Relaxed structures from a DFT study of a free-standing (100) film of 6 cation layers cut from β (C2/m) Ga2O3; indexed on a 12.2 × 3.0 × 5.8 Å cell, 2×1 cell, with 1 NH3 taken up on each face per 35 Å² cell

They can include metastable forms, forms that only their symmetry keeps from distorting, and reference structures, such as a clean host or a free molecule. Many lattices were held, and may come from another functional. Learned potentials proposed many of the starting structures, and made any amorphous part.

A film (24 Ga, 6 H, 2 N and 36 O atoms), relaxed in r2SCAN+rVV10:
68
Lattice="6.0842 0 0 0 5.8131 0 0 0 34.6" pbc="T T F"
H 6.076 3.811 6.982
H 0.818 2.365 7.057
H 5.241 2.372 7.062
N 6.074 2.869 7.352
O 1.555 1.607 9.322
O 4.514 1.607 9.322
O 1.552 4.167 9.342
O 4.518 4.167 9.342
Ga 6.078 2.892 9.467
Ga 3.035 2.888 9.643
Ga 1.526 5.799 10.247
Ga 4.542 5.799 10.246
O 3.034 5.812 11.32
O 6.076 5.812 11.285
O 6.076 2.867 11.422
O 3.034 2.866 11.515
Ga 1.488 2.896 12.498
Ga 4.58 2.896 12.498
Ga 6.078 5.72 13.24
Ga 3.036 5.708 13.25
O 1.505 1.283 13.426
O 4.566 1.283 13.427
O 1.505 4.507 13.368
O 4.566 4.507 13.368
O 3.037 0.119 15.256
O 6.079 0.125 15.263
O 3.037 2.72 15.327
O 6.079 2.725 15.327
Ga 1.514 1.504 15.431
Ga 4.56 1.504 15.431
Ga 3.038 4.328 16.215
Ga 6.08 4.333 16.213
O 1.517 4.368 17.253
O 4.559 4.368 17.253
O 1.517 1.389 17.361
O 4.559 1.389 17.361
Ga 3.038 1.424 18.401
Ga 6.08 1.429 18.399
Ga 1.52 4.253 19.183
Ga 4.558 4.253 19.183
O 3.039 3.033 19.287
O 6.081 3.037 19.287
O 3.039 5.632 19.351
O 6.081 5.638 19.358
O 1.528 1.246 21.246
O 4.551 1.246 21.246
O 1.528 4.471 21.187
O 4.551 4.47 21.187
Ga 3.04 0.034 21.374
Ga 6.082 0.046 21.364
Ga 1.543 2.857 22.114
Ga 4.535 2.857 22.115
O 6.081 2.882 23.097
O 3.039 2.881 23.191
O 3.041 5.746 23.328
O 6.082 5.746 23.294
Ga 1.507 5.757 24.367
Ga 4.574 5.756 24.367
Ga 6.083 2.854 24.97
Ga 3.041 2.851 25.146
O 1.481 1.575 25.27
O 4.6 1.575 25.27
O 1.479 4.136 25.292
O 4.603 4.135 25.292
N 3.039 2.858 27.261
H 3.012 1.911 27.618
H 3.88 3.333 27.566
H 2.219 3.375 27.557

A film (24 Ga, 6 H, 2 N and 36 O atoms), relaxed in r2SCAN+rVV10:
68
Lattice="6.0842 0 0 0 5.8131 0 0 0 34.6" pbc="T T F"
H 2.205 2.434 7.034
H 3.159 3.8 6.976
H 3.86 2.293 7.081
N 3.067 2.864 7.348
O 1.491 1.604 9.316
O 4.616 1.603 9.317
O 1.493 4.164 9.337
O 4.613 4.164 9.338
Ga 3.051 2.89 9.463
Ga 0.011 2.884 9.638
Ga 1.52 5.796 10.24
Ga 4.588 5.796 10.243
O 0.012 5.808 11.316
O 3.053 5.807 11.279
O 3.054 2.862 11.418
O 0.012 2.861 11.511
Ga 1.558 2.892 12.494
Ga 4.55 2.892 12.494
Ga 0.01 5.704 13.247
Ga 3.052 5.716 13.234
O 1.542 1.279 13.423
O 4.564 1.279 13.422
O 1.541 4.503 13.363
O 4.564 4.503 13.363
O 0.01 0.115 15.252
O 3.052 0.121 15.259
O 0.01 2.717 15.324
O 3.052 2.722 15.324
Ga 1.532 1.501 15.427
Ga 4.57 1.501 15.427
Ga 0.01 4.326 16.213
Ga 3.052 4.331 16.211
O 1.531 4.365 17.251
O 4.573 4.365 17.251
O 1.531 1.386 17.357
O 4.573 1.386 17.357
Ga 0.01 1.423 18.396
Ga 3.052 1.428 18.395
Ga 1.53 4.252 19.181
Ga 4.576 4.253 19.181
O 0.011 3.031 19.284
O 3.053 3.036 19.284
O 0.012 5.632 19.348
O 3.054 5.637 19.356
O 1.525 1.248 21.243
O 4.586 1.247 21.243
O 1.524 4.473 21.184
O 4.586 4.473 21.185
Ga 0.013 0.037 21.371
Ga 3.054 0.048 21.361
Ga 1.511 2.859 22.112
Ga 4.604 2.859 22.111
O 3.058 2.888 23.093
O 0.015 2.887 23.188
O 0.016 5.755 23.326
O 3.056 5.753 23.291
Ga 1.549 5.764 24.366
Ga 4.565 5.765 24.362
Ga 3.057 2.863 24.965
Ga 0.019 2.861 25.142
O 1.575 1.584 25.267
O 4.539 1.583 25.268
O 1.576 4.142 25.288
O 4.538 4.145 25.288
N 6.077 2.86 27.261
H 5.425 3.588 27.531
H 5.749 1.959 27.585
H 0.916 3.06 27.624

A film (24 Ga, 6 H, 2 N and 36 O atoms), relaxed in r2SCAN+rVV10:
68
Lattice="6.0842 0 0 0 5.8131 0 0 0 34.6" pbc="T T F"
H 2.132 2.724 6.978
H 3.409 3.795 7.035
H 3.695 2.159 7.078
N 3.057 2.899 7.349
O 1.469 1.615 9.32
O 4.592 1.613 9.32
O 1.469 4.174 9.34
O 4.59 4.175 9.34
Ga 3.026 2.896 9.466
Ga 6.072 2.894 9.642
Ga 1.496 5.806 10.242
Ga 4.564 5.806 10.246
O 3.029 0.002 11.282
O 6.073 0.004 11.316
O 3.029 2.871 11.42
O 6.071 2.87 11.514
Ga 1.533 2.9 12.495
Ga 4.525 2.9 12.496
Ga 3.032 5.722 13.235
Ga 6.074 5.712 13.245
O 1.52 1.285 13.42
O 4.543 1.285 13.42
O 1.52 4.51 13.365
O 4.543 4.511 13.364
O 6.074 0.122 15.249
O 3.032 0.126 15.257
O 3.033 2.726 15.317
O 6.075 2.722 15.317
Ga 1.514 1.506 15.423
Ga 4.553 1.506 15.423
Ga 3.033 4.334 16.204
Ga 6.075 4.33 16.205
O 1.512 4.369 17.244
O 4.554 4.369 17.243
O 1.512 1.391 17.351
O 4.554 1.391 17.351
Ga 3.033 1.432 18.389
Ga 6.075 1.427 18.391
Ga 1.51 4.256 19.172
Ga 4.556 4.256 19.172
O 3.033 3.04 19.277
O 6.075 3.035 19.278
O 3.033 5.639 19.346
O 6.075 5.634 19.338
O 1.502 1.251 21.23
O 4.563 1.25 21.231
O 1.502 4.476 21.175
O 4.563 4.476 21.175
Ga 3.033 0.05 21.35
Ga 6.075 0.039 21.36
Ga 1.485 2.861 22.1
Ga 4.578 2.861 22.099
O 3.032 2.889 23.082
O 6.073 2.888 23.175
O 3.03 5.755 23.279
O 6.074 5.757 23.314
Ga 4.539 5.767 24.349
Ga 1.523 5.765 24.354
Ga 3.034 2.865 24.954
Ga 6.08 2.862 25.129
O 1.551 1.585 25.256
O 4.515 1.584 25.255
O 1.551 4.143 25.275
O 4.512 4.146 25.275
N 6.042 2.86 27.246
H 5.394 3.594 27.511
H 5.699 1.961 27.561
H 0.878 3.048 27.622
